Relaxed surfaces of Te5Y4 (I4/m)

Miller indices refer to the conventional cell with roughly a = 9.7 Å, c = 6.1 Å. A slab's termination, or an adsorbate's site, needn't be the most stable one. Unless it was free, the lattice is the bulk crystal's, which may come from another functional.

A (210) slab (20 Te and 16 Y atoms), relaxed in r2SCAN with the first 9 atoms held:
36
Lattice="6.1543 0 0 0 21.6324 0 0 0 24.0595" pbc="T T F"
Te 0 0 12.03
Y 3.077 4.348 12.018
Te 0 4.38 11.994
Te 0 8.617 11.976
Y 3.077 8.641 12.008
Y 3.077 17.284 12.042
Te 0 13.015 12.083
Y 3.077 12.991 12.051
Te 0 17.253 12.066
Te 0 17.395 7.499
Te 0 0.109 7.555
Y 3.077 21.595 8.01
Y 3.077 17.577 8.059
Te 3.077 15.084 9.646
Te 3.077 2.363 9.655
Te 3.077 10.844 9.698
Y 0 15.422 9.841
Y 0 19.509 9.81
Y 0 2.044 9.973
Te 3.077 6.523 10.029
Y 0 10.818 10.096
Te 3.077 19.68 10.21
Te 3.077 2.001 13.965
Te 3.077 15.102 14.02
Y 0 19.553 14.064
Y 0 2.091 14.245
Te 3.077 10.851 14.227
Te 3.077 6.5 14.306
Y 0 10.614 14.274
Y 0 6.492 14.366
Te 3.077 19.219 14.43
Y 3.077 4.168 16.046
Y 3.077 21.59 16.069
Te 0 8.648 16.332
Te 0 4.213 16.507
Te 0 21.495 16.497

A (210) slab with H added as an adsorbate (1 H, 20 Te and 16 Y atoms), relaxed in r2SCAN with the first 22 atoms held:
37
Lattice="6.1543 0 0 0 21.6324 0 0 0 24.0595" pbc="T T F"
Te 0 17.395 6.249
Te 0 0.109 6.305
Y 3.077 17.577 6.809
Y 3.077 21.595 6.76
Te 3.077 2.363 8.405
Te 3.077 10.844 8.448
Te 3.077 15.084 8.396
Y 0 15.422 8.591
Y 0 19.509 8.56
Y 0 2.044 8.723
Te 3.077 6.523 8.779
Y 0 10.818 8.846
Te 3.077 19.68 8.96
Te 0 4.38 10.744
Te 0 8.617 10.726
Te 0 0 10.78
Y 3.077 4.348 10.768
Y 3.077 8.641 10.758
Te 0 13.015 10.833
Y 3.077 12.991 10.801
Te 0 17.253 10.816
Y 3.077 17.284 10.792
Te 3.078 1.96 12.624
Te 3.076 15.098 12.77
Y 0.002 19.548 12.819
Y 0.001 2.087 12.949
Y 0 10.608 13.028
Te 3.077 10.846 12.975
Te 3.076 6.418 13.094
Y 6.153 6.481 13.148
Te 3.079 19.269 13.204
Y 3.08 0.117 14.913
Y 3.077 3.928 14.885
Te 6.153 8.648 15.089
Te 0 4.179 15.234
Te 0.003 21.502 15.218
H 3.078 2.041 15.869

A (210) slab with H added as an adsorbate (1 H, 20 Te and 16 Y atoms), relaxed in r2SCAN with the first 23 atoms held:
37
Lattice="6.1543 0 0 0 21.6324 0 0 0 24.0595" pbc="T T F"
Te 0 4.213 6.302
Te 0 21.495 6.313
Te 0 8.648 6.477
Y 3.077 21.59 6.74
Y 3.077 4.168 6.763
Y 0 6.492 8.444
Te 3.077 19.219 8.379
Te 3.077 6.5 8.503
Y 0 10.614 8.536
Y 0 2.091 8.565
Te 3.077 10.851 8.583
Y 0 19.553 8.746
Te 3.077 2.001 8.844
Te 3.077 15.102 8.789
Te 0 13.015 10.726
Te 0 17.253 10.744
Te 0 0 10.78
Y 3.077 4.348 10.792
Te 0 4.38 10.816
Te 0 8.617 10.833
Y 3.077 8.641 10.801
Y 3.077 12.991 10.758
Y 3.077 17.284 10.768
Te 3.071 19.696 12.579
Y -0.001 10.818 12.713
Y 0.003 2.045 12.84
Te 3.077 6.527 12.78
Y 0.001 15.441 12.984
Y 6.148 19.516 12.953
Te 3.077 10.848 13.112
Te 3.08 2.343 13.175
Te 3.078 15.131 13.181
Y 3.071 17.744 14.835
Y 3.069 21.483 14.898
Te 6.146 0.102 15.231
Te 6.149 17.428 15.29
H 3.07 19.585 15.884

A (210) slab with N added as an adsorbate (1 N, 20 Te and 16 Y atoms), relaxed in r2SCAN with the first 23 atoms held:
37
Lattice="6.1543 0 0 0 21.6324 0 0 0 24.0595" pbc="T T F"
Te 0 4.213 6.302
Te 0 21.495 6.313
Te 0 8.648 6.477
Y 3.077 21.59 6.74
Y 3.077 4.168 6.763
Y 0 6.492 8.444
Te 3.077 19.219 8.379
Te 3.077 6.5 8.503
Y 0 10.614 8.536
Y 0 2.091 8.565
Te 3.077 10.851 8.583
Y 0 19.553 8.746
Te 3.077 2.001 8.844
Te 3.077 15.102 8.789
Te 0 13.015 10.726
Te 0 17.253 10.744
Te 0 0 10.78
Y 3.077 4.348 10.792
Te 0 4.38 10.816
Te 0 8.617 10.833
Y 3.077 8.641 10.801
Y 3.077 12.991 10.758
Y 3.077 17.284 10.768
Te 3.41 19.689 12.474
Y 6.151 10.803 12.723
Y 6.001 2.097 12.807
Te 3.084 6.53 12.776
Y 6.07 15.317 12.879
Te 2.911 2.357 13.13
Te 3.073 10.841 13.109
Te 2.989 15.103 13.131
Y 0.371 19.547 13.562
Y 2.907 17.743 14.886
Y 2.859 21.461 14.909
N 1.957 19.578 15.121
Te 5.886 0.459 15.338
Te 5.943 16.998 15.358

A (210) slab with N added as an adsorbate (1 N, 20 Te and 16 Y atoms), relaxed in r2SCAN with the first 23 atoms held:
37
Lattice="6.1543 0 0 0 21.6324 0 0 0 24.0595" pbc="T T F"
Te 0 4.213 6.302
Te 0 21.495 6.313
Te 0 8.648 6.477
Y 3.077 21.59 6.74
Y 3.077 4.168 6.763
Y 0 6.492 8.444
Te 3.077 19.219 8.379
Te 3.077 6.5 8.503
Y 0 10.614 8.536
Y 0 2.091 8.565
Te 3.077 10.851 8.583
Y 0 19.553 8.746
Te 3.077 2.001 8.844
Te 3.077 15.102 8.789
Te 0 13.015 10.726
Te 0 17.253 10.744
Te 0 0 10.78
Y 3.077 4.348 10.792
Te 0 4.38 10.816
Te 0 8.617 10.833
Y 3.077 8.641 10.801
Y 3.077 12.991 10.758
Y 3.077 17.284 10.768
Y 0.001 10.807 12.722
Y 0.001 2.092 12.835
Te 3.075 6.533 12.773
Te 3.078 19.593 12.803
Y 6.153 15.309 12.909
Y 0.001 19.515 12.994
Te 3.078 2.319 13.129
Te 3.078 10.843 13.107
Te 3.076 15.113 13.145
Te 0.005 0.144 15.137
Te 6.152 17.262 15.18
Y 3.083 21.342 15.34
Y 3.075 17.859 15.378
N 3.078 19.602 16.306

A (210) slab with N added as an adsorbate (1 N, 20 Te and 16 Y atoms), relaxed in r2SCAN with the first 22 atoms held:
37
Lattice="6.1543 0 0 0 21.6324 0 0 0 24.0595" pbc="T T F"
Te 0 17.395 6.249
Te 0 0.109 6.305
Y 3.077 17.577 6.809
Y 3.077 21.595 6.76
Te 3.077 2.363 8.405
Te 3.077 10.844 8.448
Te 3.077 15.084 8.396
Y 0 15.422 8.591
Y 0 19.509 8.56
Y 0 2.044 8.723
Te 3.077 6.523 8.779
Y 0 10.818 8.846
Te 3.077 19.68 8.96
Te 0 4.38 10.744
Te 0 8.617 10.726
Te 0 0 10.78
Y 3.077 4.348 10.768
Y 3.077 8.641 10.758
Te 0 13.015 10.833
Y 3.077 12.991 10.801
Te 0 17.253 10.816
Y 3.077 17.284 10.792
Te 3.076 2.053 12.837
Te 3.079 15.087 12.757
Y 6.153 19.521 12.833
Y 6.153 2.131 13.013
Te 3.076 6.444 13.033
Y 0 10.651 13.027
Te 3.077 10.855 12.961
Y 6.153 6.567 13.19
Te 3.076 19.272 13.17
Te 6.153 8.734 15.115
Te 6.153 21.477 15.114
Te 6.152 4.281 15.181
Y 3.076 0.27 15.368
Y 3.074 3.771 15.447
N 3.073 2.005 16.329
